Relaxed surfaces of Ag2ZnP2O7 (P42/mnm)

Miller indices refer to the conventional cell with roughly a = 7.7 Å, c = 10.5 Å. A slab's termination, or an adsorbate's site, needn't be the most stable one. Unless it was free, the lattice is the bulk crystal's, which may come from another functional.

A (001) slab (8 Ag, 28 O, 8 P and 4 Zn atoms), relaxed in r2SCAN with the first 22 atoms held:
48
Lattice="7.7744 0 0 0 7.7744 0 0 0 24.7935" pbc="T T F"
P 2.814 2.814 8.967
P 4.96 4.96 8.967
O 3.887 3.887 9.539
O 6.727 1.047 9.615
O 3.263 1.498 9.602
O 1.498 3.263 9.602
O 6.276 4.511 9.602
O 4.511 6.276 9.602
O 1.047 6.727 9.615
Ag 1.069 1.069 11.136
Ag 5.442 2.333 11.136
Ag 2.333 5.442 11.136
Ag 6.706 6.706 11.136
O 6.727 1.047 12.656
O 3.263 1.498 12.669
O 1.498 3.263 12.669
O 3.887 3.887 12.732
O 6.276 4.511 12.669
O 4.511 6.276 12.669
O 1.047 6.727 12.656
P 2.814 2.814 13.304
P 4.96 4.96 13.304
Ag 6.296 6.266 6.326
Ag 4.792 2.757 6.513
O 5.523 0.475 7.439
O 6.987 2.488 7.501
O 2.78 2.818 7.47
O 4.915 4.927 7.458
O 0.449 5.535 7.45
O 2.488 7.011 7.505
O 0.239 0.242 7.565
P 6.78 1.101 8.112
P 1.128 6.757 8.104
Zn 3.908 0.013 8.538
Zn 0.048 3.946 8.526
Zn 7.725 3.824 13.748
Zn 3.864 7.761 13.736
P 6.648 1.014 14.168
P 0.993 6.673 14.16
O 7.529 7.524 14.702
O 5.286 0.767 14.765
O 7.336 2.231 14.822
O 2.858 2.847 14.814
O 4.993 4.957 14.802
O 0.792 5.284 14.769
O 2.246 7.306 14.833
Ag 2.981 5.015 15.756
Ag 1.483 1.508 15.954

A (001) slab with H2O added as an adsorbate (8 Ag, 2 H, 29 O, 8 P and 4 Zn atoms), relaxed in r2SCAN with the first 15 atoms held:
51
Lattice="7.7744 0 0 0 7.7744 0 0 0 24.7935" pbc="T T F"
Ag 6.296 6.266 6.333
Ag 4.792 2.757 6.52
O 5.523 0.475 7.446
O 6.987 2.488 7.507
O 2.78 2.818 7.477
O 4.915 4.927 7.465
O 0.449 5.535 7.457
O 2.488 7.011 7.512
O 0.239 0.242 7.572
P 6.78 1.101 8.119
P 1.128 6.757 8.11
Zn 3.908 0.013 8.545
Zn 0.048 3.946 8.532
P 2.814 2.814 8.974
P 4.96 4.96 8.974
O 3.994 3.783 9.53
O 6.722 1.073 9.618
O 3.15 1.458 9.609
O 1.535 3.375 9.623
O 6.315 4.593 9.598
O 4.447 6.244 9.613
O 1.08 6.726 9.62
Ag 7.007 6.89 11.028
Ag 2.339 5.311 11.095
Ag 1.539 1.112 11.34
Ag 6.333 2.696 11.253
O 4.308 1.846 12.603
O 2.288 3.365 12.694
O 1.702 6.878 12.689
O 4.552 4.354 12.815
O 5.593 6.578 12.823
O 7.513 1.358 12.886
O 7.052 4.521 12.859
P 3.68 3.069 13.276
P 5.802 5.19 13.454
Zn 4.736 0.304 13.742
Zn 0.818 3.956 13.9
P 1.81 6.872 14.188
P 7.503 1.231 14.388
O 3.099 7.526 14.723
O 3.704 2.992 14.779
O 1.648 5.484 14.829
O 0.59 7.706 14.829
O 5.768 5.183 14.949
O 6.12 0.993 14.979
O 0.458 2.407 15.082
Ag 3.731 5.098 15.847
Ag 2.365 1.739 16.214
H 5.063 1.554 16.416
O 4.459 1.523 17.189
H 4.666 0.685 17.611

A (001) slab (8 Ag, 28 O, 8 P and 4 Zn atoms), relaxed in r2SCAN with the first 15 atoms held:
48
Lattice="7.7744 0 0 0 7.7744 0 0 0 24.7935" pbc="T T F"
Ag 6.296 6.266 6.333
Ag 4.792 2.757 6.52
O 5.523 0.475 7.446
O 6.987 2.488 7.507
O 2.78 2.818 7.477
O 4.915 4.927 7.465
O 0.449 5.535 7.457
O 2.488 7.011 7.512
O 0.239 0.242 7.572
P 6.78 1.101 8.119
P 1.128 6.757 8.11
Zn 3.908 0.013 8.545
Zn 0.048 3.946 8.532
P 2.814 2.814 8.974
P 4.96 4.96 8.974
O 3.986 3.791 9.531
O 6.72 1.073 9.617
O 3.16 1.461 9.61
O 1.532 3.367 9.623
O 6.312 4.583 9.597
O 4.456 6.248 9.612
O 1.081 6.726 9.62
Ag 6.991 6.895 11.018
Ag 2.315 5.295 11.097
Ag 1.572 1.098 11.347
Ag 6.322 2.679 11.259
O 4.261 1.812 12.672
O 2.291 3.379 12.724
O 1.817 6.884 12.716
O 7.519 1.302 12.834
O 4.579 4.306 12.827
O 7.073 4.54 12.799
O 5.557 6.554 12.802
P 3.672 3.065 13.316
P 5.822 5.175 13.428
Zn 4.742 0.266 13.776
Zn 0.799 3.974 13.899
P 1.832 6.859 14.216
P 7.486 1.212 14.343
O 3.697 3.043 14.83
O 1.655 5.472 14.846
O 3.115 7.501 14.819
O 0.615 7.71 14.813
O 6.129 0.946 14.942
O 5.837 5.159 14.923
O 0.419 2.41 15.017
Ag 3.811 5.185 15.846
Ag 2.408 1.675 16.023

A (001) slab with NH3 added as an adsorbate (8 Ag, 3 H, 1 N, 28 O, 8 P and 4 Zn atoms), relaxed in r2SCAN with the first 15 atoms held:
52
Lattice="7.7744 0 0 0 7.7744 0 0 0 24.7935" pbc="T T F"
Ag 6.296 6.266 6.333
Ag 4.792 2.757 6.52
O 5.523 0.475 7.446
O 6.987 2.488 7.507
O 2.78 2.818 7.477
O 4.915 4.927 7.465
O 0.449 5.535 7.457
O 2.488 7.011 7.512
O 0.239 0.242 7.572
P 6.78 1.101 8.119
P 1.128 6.757 8.11
Zn 3.908 0.013 8.545
Zn 0.048 3.946 8.532
P 2.814 2.814 8.974
P 4.96 4.96 8.974
O 3.734 4.044 9.526
O 6.736 1.069 9.619
O 3.446 1.565 9.613
O 1.443 3.094 9.605
O 6.221 4.372 9.603
O 4.665 6.328 9.599
O 1.074 6.712 9.617
Ag 5.328 2.382 11.087
Ag 6.885 6.983 11.053
Ag 2.654 6.223 11.236
Ag 1.102 1.464 11.317
O 6.839 1.584 12.628
O 3.268 2.165 12.678
O 1.884 4.281 12.746
O 6.54 5.545 12.839
O 1.25 7.407 12.849
O 4.397 4.347 12.91
O 4.387 6.855 12.863
P 3.075 3.531 13.339
P 5.154 5.675 13.484
Zn 0.243 4.679 13.763
Zn 3.955 0.718 13.855
P 6.796 1.749 14.127
P 1.173 7.457 14.351
O 7.437 3.047 14.624
O 7.7 0.573 14.813
O 5.443 1.522 14.766
O 3.065 3.454 14.855
O 2.41 0.314 15.022
O 5.18 5.669 14.982
O 0.922 6.081 15
Ag 3.097 5.655 15.796
Ag 1.669 2.601 16.213
H 7.031 2.693 17.15
H 7.461 1.129 17.174
N 7.755 2.056 17.469
H 0.016 2.081 18.48

A (001) slab with NH3 added as an adsorbate (8 Ag, 3 H, 1 N, 28 O, 8 P and 4 Zn atoms), relaxed in r2SCAN with the first 15 atoms held:
52
Lattice="7.7744 0 0 0 7.7744 0 0 0 24.7935" pbc="T T F"
Ag 6.296 6.266 6.333
Ag 4.792 2.757 6.52
O 5.523 0.475 7.446
O 6.987 2.488 7.507
O 2.78 2.818 7.477
O 4.915 4.927 7.465
O 0.449 5.535 7.457
O 2.488 7.011 7.512
O 0.239 0.242 7.572
P 6.78 1.101 8.119
P 1.128 6.757 8.11
Zn 3.908 0.013 8.545
Zn 0.048 3.946 8.532
P 2.814 2.814 8.974
P 4.96 4.96 8.974
O 3.733 4.045 9.525
O 6.735 1.069 9.619
O 3.446 1.565 9.613
O 1.443 3.095 9.604
O 6.22 4.372 9.603
O 4.667 6.329 9.598
O 1.075 6.711 9.617
Ag 5.318 2.378 11.088
Ag 6.89 6.979 11.051
Ag 2.663 6.241 11.237
Ag 1.084 1.49 11.323
O 6.834 1.62 12.641
O 3.27 2.18 12.676
O 1.875 4.289 12.742
O 6.538 5.552 12.847
O 1.248 7.426 12.84
O 4.388 4.366 12.909
O 4.392 6.873 12.867
P 3.069 3.545 13.336
P 5.152 5.688 13.488
Zn 0.24 4.686 13.771
Zn 3.959 0.737 13.856
P 6.794 1.77 14.141
P 1.171 7.474 14.341
O 7.441 3.059 14.652
O 7.695 0.582 14.808
O 5.44 1.539 14.779
O 3.06 3.471 14.852
O 2.405 0.34 15.011
O 5.175 5.679 14.987
O 0.93 6.097 14.994
Ag 3.092 5.678 15.796
Ag 1.685 2.606 16.222
H 7.04 2.628 17.147
H 7.55 1.09 17.241
N 0.017 2.042 17.498
H 0.043 2.111 18.506

A (001) slab with NH3 added as an adsorbate (8 Ag, 3 H, 1 N, 28 O, 8 P and 4 Zn atoms), relaxed in r2SCAN with the first 15 atoms held:
52
Lattice="7.7744 0 0 0 7.7744 0 0 0 24.7935" pbc="T T F"
Ag 6.296 6.266 6.333
Ag 4.792 2.757 6.52
O 5.523 0.475 7.446
O 6.987 2.488 7.507
O 2.78 2.818 7.477
O 4.915 4.927 7.465
O 0.449 5.535 7.457
O 2.488 7.011 7.512
O 0.239 0.242 7.572
P 6.78 1.101 8.119
P 1.128 6.757 8.11
Zn 3.908 0.013 8.545
Zn 0.048 3.946 8.532
P 2.814 2.814 8.974
P 4.96 4.96 8.974
O 3.995 3.782 9.529
O 6.722 1.071 9.618
O 3.15 1.458 9.608
O 1.536 3.376 9.622
O 6.315 4.595 9.597
O 4.445 6.243 9.614
O 1.081 6.726 9.62
Ag 7.01 6.892 11.03
Ag 2.347 5.318 11.098
Ag 1.554 1.103 11.343
Ag 6.357 2.693 11.252
O 4.332 1.838 12.589
O 2.309 3.359 12.684
O 1.725 6.885 12.7
O 4.568 4.349 12.815
O 5.613 6.574 12.833
O 7.548 1.377 12.901
O 7.067 4.516 12.856
P 3.7 3.056 13.266
P 5.819 5.182 13.455
Zn 4.76 0.31 13.755
Zn 0.841 3.957 13.882
P 1.841 6.877 14.199
P 7.524 1.232 14.4
O 3.141 7.5 14.734
O 3.717 2.961 14.767
O 1.651 5.486 14.833
O 0.636 7.728 14.845
O 6.149 0.979 14.988
O 5.783 5.164 14.951
O 0.463 2.426 15.099
Ag 3.729 5.066 15.81
Ag 2.248 1.875 16.315
H 4.83 1.528 16.559
N 4.149 1.39 17.311
H 4.213 0.416 17.582
H 4.445 1.947 18.103

A (001) slab (8 Ag, 28 O, 8 P and 4 Zn atoms), relaxed in r2SCAN with the first 15 atoms held:
48
Lattice="7.7744 0 0 0 7.7744 0 0 0 24.7935" pbc="T T F"
Ag 6.296 6.266 6.333
Ag 4.792 2.757 6.52
O 5.523 0.475 7.446
O 6.987 2.488 7.507
O 2.78 2.818 7.477
O 4.915 4.927 7.465
O 0.449 5.535 7.457
O 2.488 7.011 7.512
O 0.239 0.242 7.572
P 6.78 1.101 8.119
P 1.128 6.757 8.11
Zn 3.908 0.013 8.545
Zn 0.048 3.946 8.532
P 2.814 2.814 8.974
P 4.96 4.96 8.974
O 3.734 4.044 9.525
O 6.732 1.069 9.62
O 3.448 1.566 9.615
O 1.442 3.094 9.601
O 6.221 4.375 9.603
O 4.664 6.328 9.599
O 1.075 6.713 9.617
Ag 6.893 6.959 11.028
Ag 5.298 2.352 11.108
Ag 2.658 6.236 11.234
Ag 1.065 1.526 11.334
O 6.86 1.761 12.684
O 3.242 2.208 12.703
O 1.817 4.288 12.699
O 6.53 5.516 12.81
O 4.426 6.917 12.835
O 1.222 7.436 12.815
O 4.333 4.416 12.864
P 3.025 3.592 13.328
P 5.147 5.702 13.452
Zn 3.949 0.754 13.838
Zn 0.203 4.648 13.785
P 6.783 1.794 14.191
P 1.131 7.451 14.315
O 7.649 0.548 14.793
O 5.408 1.579 14.774
O 7.483 3.035 14.784
O 2.996 3.578 14.841
O 5.184 5.693 14.947
O 2.366 0.337 14.993
O 0.922 6.077 14.959
Ag 3.127 5.742 15.809
Ag 1.581 2.339 16.036
